Relaxed structures from a DFT study of an O vacancy near the interface of amorphous Al2O3 on amorphous InGaZnO4

They can include metastable forms and reference structures, such as a clean host or a free molecule. Learned potentials proposed many of the starting structures, and made any amorphous part.

A periodic cell (Al104Ga40In40O315Zn40, charge +1, net moment 1 μB), relaxed in HSE06:
539
Lattice="11 11 0 -11 11 0 0 0 25.6374" pbc="T T T"
O -3.423 9.465 0.205
O 7.574 9.471 0.22
O 0.26 9.909 0.22
O 0.266 20.92 0.244
Ga -2.703 3.766 0.308
Ga -2.699 14.758 0.298
In 2.577 3.954 0.472
In 2.593 14.959 0.477
O -5.3 7.194 0.636
O 5.686 7.198 0.637
Zn -4.081 11.228 0.655
Zn 6.919 11.238 0.659
Zn -7.459 11.548 0.665
Zn 3.549 11.554 0.671
In -1.597 9.077 1.04
In -1.596 20.086 1.048
Ga -5.313 5.313 1.076
O -2.035 5.34 1.089
In -0.063 6.143 1.136
In -7.419 7.523 1.059
In 3.562 7.516 1.066
O 1.379 7.713 1.107
Ga -5.322 16.312 1.053
O -2.015 16.335 1.059
O 1.395 18.718 1.119
O -5.164 14.227 1.159
O 5.857 14.234 1.174
In -0.042 17.143 1.161
O 3.828 5.393 1.283
O 3.835 16.404 1.278
O -1.928 2.696 1.619
Zn -0.02 2.9 1.621
O -7.664 9.815 1.582
O 3.33 9.809 1.565
O -7.968 13.212 1.619
O 3.059 13.227 1.627
O -1.92 13.692 1.606
Zn -0.009 13.89 1.61
O 0.381 0.972 1.733
O 0.386 11.96 1.716
Zn -9.541 9.646 1.835
Zn 1.452 9.647 1.82
O 0.901 4.497 2.176
O 0.908 15.474 2.196
O -5.187 11.296 2.318
O 5.795 11.302 2.312
O -1.356 7.546 2.522
O -2.209 10.577 2.459
O 8.79 10.576 2.479
O -1.366 18.539 2.517
Ga -5.188 13.118 2.559
Ga 5.802 13.118 2.569
O -4.641 16.574 2.848
O -4.633 5.573 2.872
Zn -2.585 16.812 2.895
Zn -2.566 5.811 2.95
O -6.732 7.697 3.076
O 4.25 7.707 3.078
Ga -0.647 11.303 3.068
Ga 10.354 11.302 3.084
In 4.263 9.894 3.441
Ga -8.193 13.021 3.416
Ga 2.84 13.045 3.425
Zn -2.176 2.87 3.52
O 0.399 9.743 3.486
In -6.751 9.876 3.471
Zn -2.158 13.874 3.511
O 0.384 20.723 3.487
O 1.058 6.755 3.722
O 1.027 17.71 3.712
O 7.148 13.043 3.834
O -3.845 13.075 3.815
O -6.434 13.677 3.84
Ga 1.342 4.907 3.946
O 4.593 13.684 3.877
Zn -6.053 15.684 3.931
Ga -0.274 8.002 3.956
Zn 4.993 15.684 4.015
Ga 1.334 15.868 3.975
Ga -0.287 18.979 3.955
In -3.66 10.91 4.094
In 7.36 10.904 4.133
O -8.131 11.344 4.109
O 2.901 11.364 4.084
Zn 2.845 18.123 4.245
O -1.717 4.549 4.283
Zn 2.861 7.159 4.323
In -5.008 7.325 4.304
In 5.962 7.336 4.285
O -1.756 15.579 4.253
O 1.628 3.029 4.358
O -4.994 9.371 4.382
O 6.01 9.386 4.378
O 1.639 14.006 4.384
O -0.897 1.467 4.485
O -0.905 12.46 4.475
O 3.188 5.209 4.56
O 3.195 16.194 4.58
O -3.132 6.91 5.035
Zn -9.416 10.17 5.025
Zn 1.613 10.237 5.019
O -3.163 17.951 5.015
O -8.058 8.818 5.144
O 2.982 8.891 5.152
O -2.323 10.053 5.484
O 8.738 10.099 5.505
Ga -5.398 13.401 5.478
Ga 5.694 13.399 5.495
O -4.927 15.212 5.528
O 6.185 15.188 5.541
Zn 0.048 3.021 5.634
O -0.401 8.151 5.749
Zn 0.121 13.938 5.689
O -0.405 19.128 5.748
O -4.623 11.815 5.834
O 0.821 4.936 5.857
O 6.468 11.823 5.927
O 0.822 15.897 5.89
In -2.849 16.052 5.911
In -2.796 5.011 5.973
O 5.005 6.892 6.144
O -5.943 6.842 6.166
In 2.725 4.031 6.332
In 2.762 15.064 6.389
In -1.273 11.502 6.45
In 9.74 11.578 6.491
O -6.982 13.298 6.538
In -2.38 8.239 6.61
O 4.124 13.368 6.592
In -2.396 19.278 6.576
Zn 0.262 6.569 6.691
O -10.194 10.743 6.731
O 0.781 10.763 6.704
Zn 0.21 17.526 6.702
O -1.357 2.645 7.002
In -7.202 8.244 6.96
In 3.858 8.383 6.97
Zn -8.381 11.923 7.105
O -1.254 13.537 7.061
O 1.397 2.562 7.168
Zn 2.721 11.986 7.209
O 1.486 13.523 7.215
O -1.611 6.308 7.35
O -6.919 10.338 7.342
Zn -5.462 16.392 7.348
O -1.686 17.341 7.329
O 4.046 10.487 7.438
Zn -5.367 5.492 7.502
O 1.743 7.71 7.584
In -4.77 10.801 7.597
O 1.67 18.665 7.621
In 6.293 10.879 7.728
O -3.623 15.435 7.748
O 6.976 8.874 7.815
O -3.603 4.523 7.854
O -4.014 8.823 7.869
Ga 0.799 9.308 7.851
Ga 0.764 20.282 7.897
O 3.913 4.468 7.994
O -2.737 11.464 8.007
O 3.964 15.564 8.011
O 8.398 11.449 8.149
In -3 13.562 8.42
O -0.895 9.01 8.542
In 8.093 13.618 8.518
Ga -6.701 13.684 8.499
Ga 4.465 13.795 8.496
O -5.037 12.845 8.552
O 6.106 12.931 8.615
O -0.94 20.05 8.592
In 0.242 3.057 8.819
In 0.187 13.778 8.834
Zn -2.489 16.538 8.944
Zn -2.375 5.567 9.022
O -6.91 8.256 9.07
O 4.139 8.398 9.073
O -7.78 12.16 9.075
O 5.833 6.101 9.239
Ga -7.231 10.16 9.222
Ga 3.741 10.321 9.35
O 3.365 12.349 9.252
O -5.135 6.145 9.447
O -9.129 9.745 9.375
O 1.865 9.794 9.361
O -1.56 14.85 9.541
O -0.105 1.138 9.559
O -1.534 3.833 9.641
Zn 2.273 7.587 9.554
In 6.223 8.131 9.61
Zn 2.175 18.525 9.597
In -4.774 8.177 9.736
O -0.408 11.997 9.71
O -5.487 10.371 9.935
O 5.598 10.456 9.893
In -2.122 10.819 9.916
O 1.685 3.874 10.043
In 9.304 10.946 9.974
Ga -0.883 8.008 10.12
Zn -9.415 11.522 10.121
O 1.609 14.695 10.06
Ga -1.102 18.898 10.082
O -2.767 18.064 10.173
Ga 4.671 5.229 10.344
O -2.498 7.101 10.273
O 4.528 14.409 10.347
O 0.331 17.817 10.316
O 0.549 6.94 10.399
O -6.489 14.356 10.357
Ga 4.61 16.247 10.436
Zn -5.06 12.372 10.502
Zn 6.097 12.378 10.547
O -3.105 12.694 10.514
Zn 0.856 10.865 10.63
O 8.066 12.56 10.588
O 3.214 6.382 10.761
Ga 2.885 13.533 10.84
O 2.969 17.241 10.818
Ga 2.857 2.978 11.217
O -0.751 9.537 11.322
O -1.319 20.362 11.252
In 1.042 16.161 11.437
O 1.946 12.081 11.545
In -1.951 14.062 11.495
In 1.246 5.329 11.607
In -1.761 2.831 11.742
O -8.816 12.357 11.715
O 3.445 9.328 11.805
O 5.933 8.395 11.931
O -7.626 9.222 11.854
Zn -3.541 17.336 11.936
O 5.432 5.851 12.01
Zn -2.805 6.331 12.042
Ga 4.24 7.455 11.969
O -5.157 8.284 12.024
Ga -6.926 7.345 12.099
Zn -5.951 10.213 12.206
Zn 5.138 10.283 12.21
O 5.02 16.716 12.202
O -0.038 3.728 12.271
O -5.724 12.115 12.268
O 5.263 12.196 12.251
O -0.182 14.537 12.299
O -2.875 4.526 12.387
O -2.846 15.638 12.436
O 2.884 4.228 12.536
O 2.959 14.129 12.722
O -0.845 1.072 12.775
Ga -1.22 19.898 13.041
Ga 0.972 1.229 13.081
Ga -1.004 9.028 13.095
O -2.541 7.912 13.172
O -2.71 18.734 13.203
Ga -8.738 9.111 13.335
Ga 1.986 12.591 13.283
O 0.518 19.214 13.298
Zn 4.455 4.759 13.448
Ga 2.479 9.165 13.396
O 3.359 7.389 13.542
Zn 4.18 15.482 13.458
O 0.823 16.405 13.548
O 0.569 5.679 13.617
O 0.707 8.396 13.55
O 3.018 18.305 13.578
Ga -4.273 8.398 13.739
Ga -4.896 12.861 13.674
Ga 5.979 12.997 13.702
O -2.987 13.069 13.656
O 7.826 13.173 13.737
Ga 6.696 8.421 13.778
O 6.27 10.167 14.05
O -9.487 10.705 13.958
O 1.945 10.889 13.989
O -5.001 14.671 13.953
Al -3.21 15.039 14.049
Al -3.217 4.047 14.054
Al 0.112 4.023 14.066
O -4.626 10.16 14.07
O 5.913 14.799 14.093
Al 0.029 14.893 14.07
O 1.056 2.533 14.31
O 0.69 13.248 14.4
O 9.516 9.903 14.539
O -1.345 10.118 14.536
Al 0.776 17.882 14.467
Al 0.719 7.008 14.678
O -1.527 3.809 14.821
In 9.329 12.038 14.772
O -1.575 14.769 14.905
O -3.472 5.607 14.977
In -1.619 12.167 15.006
O -3.519 16.539 15.046
O -7.862 9.201 15.114
O -5.239 7.557 15.177
O 3.209 9.183 15.209
O 4.205 5.654 15.32
Al -7.411 7.458 15.346
O 5.816 7.588 15.261
O 4.097 16.652 15.31
Al 3.715 7.462 15.355
O -5.544 12.411 15.392
O 5.311 12.418 15.375
O -0.743 18.138 15.388
O -0.762 7.289 15.591
Al -5.16 5.654 15.7
O 2.047 6.728 15.747
Al -9.017 10.39 15.704
Al -4.73 10.866 15.683
Al 6.198 10.902 15.658
O 3.143 3.367 15.828
Al 2.088 10.423 15.76
O 3.048 14.36 15.769
O 1.924 17.725 15.776
Al -5.124 16.705 15.88
Al -1.079 19.872 15.914
O 0.728 4.264 16.033
Al -1.125 9.035 15.998
O 0.661 15.22 16.015
Al -2.271 17.435 15.971
Al 1.446 2.511 16.061
Al 2.515 5.009 16.089
Al -2.336 6.517 16.053
Al 2.446 16.023 16.092
O 7.834 11.32 16.189
Al 1.355 13.498 16.16
O -2.787 8.306 16.278
O -3.1 11.292 16.287
O -8.742 11.978 16.305
O -0.449 1.87 16.424
O 0.513 9.704 16.375
O 2.258 12.025 16.373
Al -6.331 13.72 16.404
Al 4.607 13.758 16.404
O -2.689 19.169 16.371
O 0.479 20.596 16.387
Al -1.164 3.562 16.638
O -0.451 12.895 16.63
Al -1.162 14.61 16.748
O 5.752 15.113 16.747
O -5.447 9.706 16.777
O 5.598 9.715 16.802
O -5.203 15.083 16.771
Al -4.459 8.186 16.895
Al 6.623 8.207 16.949
O -2.026 5.144 17.157
O 8.089 13.819 17.211
O -2.035 16.165 17.202
O -4.263 6.375 17.293
O -7.043 7.622 17.279
O 4.001 7.618 17.31
O -2.892 13.81 17.278
O -4.322 17.374 17.407
Al -3.7 4.349 17.578
Al -3.687 15.341 17.642
O -8.267 10.13 17.668
O 2.769 10.156 17.681
Al 7.918 12.158 17.749
Al -6.8 9.274 17.823
Al 4.23 9.275 17.828
Al -3.088 12.157 17.839
O 2.554 5.186 17.859
O -6.679 12.904 17.915
O 4.309 12.969 17.938
O 2.512 16.181 17.86
O 1.56 2.576 18.039
Al 1.002 9.591 18.101
Al -8.353 12.039 18.136
O 1.553 13.612 18.098
Al 0.979 20.556 18.114
Al 2.656 12.079 18.189
Al 2.75 6.855 18.334
Al 2.739 17.848 18.345
O -0.655 3.51 18.466
O 1.398 7.944 18.538
Al -0.09 1.786 18.624
Al 1.179 4.293 18.64
O -0.773 9.11 18.578
O -4.508 11.513 18.649
O 6.506 11.543 18.629
O -0.66 14.542 18.555
O 1.4 18.93 18.598
O -4.247 8.467 18.681
O 6.808 8.5 18.72
O 9.345 11.812 18.727
Al -0.103 12.803 18.686
Al 1.173 15.313 18.721
O -0.76 20.09 18.666
O -10.102 11.207 18.817
O 0.91 11.224 18.841
O -1.662 11.826 18.813
O 0.151 5.742 18.882
O 0.141 16.755 18.951
Al -3.769 6.764 19.121
Al -1.516 5.045 19.183
Al -3.765 17.786 19.177
O -3.513 4.751 19.294
O -2.028 6.833 19.28
Al -0.277 7.435 19.258
Al -1.522 16.061 19.283
Al -0.285 18.446 19.34
O -3.497 15.734 19.355
O -2.035 17.827 19.394
Al -5.88 12.489 19.471
Al 5.152 12.516 19.466
O -6.441 9.326 19.608
O 4.578 9.336 19.616
Al -1.505 10.294 19.673
Al 9.49 10.323 19.672
Al -4.613 9.936 19.78
Al 6.401 9.969 19.788
O 3.469 6.735 19.95
O -7.648 11.866 19.873
O 3.373 11.888 19.887
O 3.485 17.713 19.947
O 1.888 4.239 20.348
O -5.027 6.379 20.325
O 5.962 6.382 20.35
O 0.467 1.924 20.423
O -5.009 13.792 20.447
O 1.909 15.245 20.389
O -3 10.146 20.496
O 8.001 10.203 20.516
O 0.477 12.923 20.472
O 6.018 13.803 20.451
Al -6.138 7.75 20.726
Al 4.859 7.76 20.74
Al -10.018 11.21 20.715
Al 0.987 11.2 20.736
O 2.081 9.762 20.841
Al -4.841 15.617 20.795
Al 6.176 15.621 20.78
O -1.222 4.716 20.919
O -8.939 9.761 20.851
Al -7.239 10.448 20.942
Al 3.779 10.465 20.939
O -5.425 11.335 20.874
O 5.588 11.353 20.868
O 0.125 7.478 20.985
O -1.203 15.696 20.994
Al 2.959 5.472 21.059
O -0.546 10.382 21.096
Al 2.979 16.482 21.093
O 0.119 18.471 21.062
O -0.557 21.412 21.102
O -4.789 8.77 21.432
O 6.219 8.781 21.442
Al 1.3 2.996 21.476
Al 1.324 13.999 21.511
O 4.388 4.57 21.634
O 4.404 15.566 21.644
Al 0.064 5.785 21.79
Al 1.672 8.172 21.766
Al -4.402 12.652 21.812
Al 6.622 12.659 21.816
Al 1.671 19.186 21.793
Al 0.086 16.777 21.864
O -7.369 8.265 21.987
O 3.625 8.251 21.997
O 1.83 6.279 22.148
Al -3.41 9.611 22.127
Al 7.601 9.623 22.134
O -2.743 13.342 22.248
O 8.282 13.35 22.25
O 1.86 17.298 22.182
O -3.796 4.859 22.292
O -3.812 15.857 22.308
Al -2.107 4.207 22.38
Al -2.138 15.193 22.412
O -9.995 11.5 22.523
O 1.012 11.465 22.543
O 2.716 13.441 22.509
O -8.305 13.466 22.5
O 0.42 3.97 22.625
O -7.134 10.938 22.748
O 3.88 10.931 22.747
O 0.492 14.999 22.665
Al -0.39 10.24 22.878
Al -6.848 14.366 22.91
Al 4.167 14.356 22.914
Al -0.385 21.264 22.878
O -1.941 9.074 22.978
O 9.068 9.082 22.989
O -4.008 11.1 22.994
O 6.997 11.107 23
O -1.208 5.944 23.064
O -5.392 13.384 23.12
O 5.628 13.388 23.124
O -1.198 16.937 23.125
O 0.767 8.852 23.264
Al 2.483 11.842 23.31
Al -8.527 11.861 23.302
O 0.78 19.889 23.285
O -5.957 6.461 23.577
O 5.038 6.459 23.59
Al -6.848 7.922 23.62
Al 4.152 7.924 23.629
Al -4.416 5.757 23.699
Al -1.717 7.461 23.747
Al -5.65 10.84 23.721
Al 5.361 10.845 23.727
Al -4.417 16.77 23.71
Al -1.713 18.471 23.767
Al -2.302 12.719 23.862
Al 8.714 12.742 23.872
O -1.686 3.557 24.206
O -3.413 7.16 24.177
O -5.628 9.133 24.227
O 5.369 9.138 24.235
O -1.008 11.53 24.17
O 10.002 11.544 24.183
O -1.684 14.537 24.191
O -3.414 18.173 24.188
Al 0.1 3.93 24.321
Al 0.098 14.937 24.34
O -6.932 14.48 24.673
O 4.077 14.48 24.676
O 2.831 8.05 24.756
O 2.837 19.057 24.756
Al 1.043 8.395 25.001
O -8.862 11.535 24.956
O 2.145 11.531 24.965
Al -5.287 13.64 25.015
Al 5.728 13.653 25.019
Al 1.048 19.412 25.015
O -4.309 4.615 25.094
O -4.303 15.622 25.099
O 0.997 5.134 25.209
O -0.735 7.662 25.213
Al -4.441 8.216 25.176
Al 6.554 8.225 25.188
O -5.807 11.81 25.213
O 5.197 11.82 25.214
O -3.499 12.958 25.17
O 7.51 12.962 25.177
O 1.002 16.13 25.238
O -0.725 18.678 25.229
O 0.575 2.575 25.336
O 0.57 13.566 25.328
Al 0.437 0.749 25.501
Al 0.435 11.741 25.488
